Relaxed surfaces of TiPdAg2O6 (C2/m)

Miller indices refer to the conventional cell with roughly a = 10.6 Å, b = 6.1 Å, c = 4.2 Å, beta = 91.0°. A slab's termination, or an adsorbate's site, needn't be the most stable one. Unless it was free, the lattice is the bulk crystal's, which may come from another functional.

A (001) slab (6 Ag, 18 O, 3 Pd and 3 Ti atoms), relaxed in r2SCAN+rVV10:
30
Lattice="6.0841 0 0 -3.0421 5.3314 0 0 0 25.0407" pbc="T T F"
O 0 1.859 7.524
O -1.536 4.586 7.553
O 1.536 4.586 7.553
Ti 0 0.121 8.439
Pd 3.042 0.133 8.499
Ag -1.516 2.793 8.5
Ag 1.516 2.793 8.5
O 1.528 1.017 9.438
O 4.556 1.017 9.438
O 3.042 3.695 9.472
O 0 2.014 11.545
O -1.524 4.711 11.581
O 1.524 4.711 11.581
Ti 0 0.262 12.52
Pd 3.042 0.262 12.52
Ag -1.521 2.928 12.52
Ag 1.521 2.928 12.52
O 1.518 1.145 13.46
O 4.566 1.145 13.46
O 3.042 3.841 13.495
O 0 2.161 15.568
O -1.514 4.838 15.602
O 1.514 4.838 15.602
Pd 3.042 0.39 16.541
Ag -1.526 3.062 16.541
Ag 1.526 3.062 16.541
Ti 0 0.403 16.602
O 1.506 1.269 17.488
O 4.579 1.269 17.488
O 3.042 3.996 17.517

A (001) slab (10 Ag, 30 O, 5 Pd and 5 Ti atoms), relaxed in r2SCAN+rVV10 with the first 16 atoms held:
50
Lattice="6.0841 0 0 -3.0421 5.3314 0 0 0 33.3905" pbc="T T F"
O 1.516 1.137 13.481
O 4.569 1.137 13.481
O 3.042 3.854 13.516
O 0 2.132 15.7
O -1.526 4.849 15.734
O 1.526 4.849 15.734
Ti 0 0.393 16.695
Pd 3.042 0.393 16.695
Ag -1.521 3.058 16.695
Ag 1.521 3.058 16.695
O 1.516 1.267 17.656
O 4.569 1.267 17.656
O 3.042 3.985 17.691
O 0 2.263 19.875
O -1.526 4.98 19.909
O 1.526 4.98 19.909
O 0 1.843 7.554
O -1.536 4.571 7.583
O 1.536 4.571 7.583
Ti 0 0.105 8.467
Pd 3.042 0.119 8.53
Ag -1.516 2.778 8.531
Ag 1.516 2.778 8.531
O 1.526 1.002 9.468
O 4.558 1.002 9.468
O 3.042 3.681 9.502
O 0 2.019 11.572
O -1.522 4.704 11.604
O 1.522 4.704 11.604
Pd 3.042 0.255 12.544
Ag -1.522 2.927 12.548
Ag 1.522 2.927 12.548
Ti 0 0.264 12.552
Ti 0 0.521 20.838
Pd 3.042 0.53 20.847
Ag -1.52 3.19 20.843
Ag 1.52 3.19 20.843
O 1.52 1.412 21.786
O 4.564 1.412 21.786
O 3.042 4.098 21.819
O 0 2.436 23.888
O -1.516 5.115 23.922
O 1.516 5.115 23.922
Ti 0 0.681 24.923
Pd 3.042 0.666 24.86
Ag -1.526 3.339 24.86
Ag 1.526 3.339 24.86
O 1.506 1.546 25.807
O 4.578 1.546 25.807
O 3.042 4.274 25.836
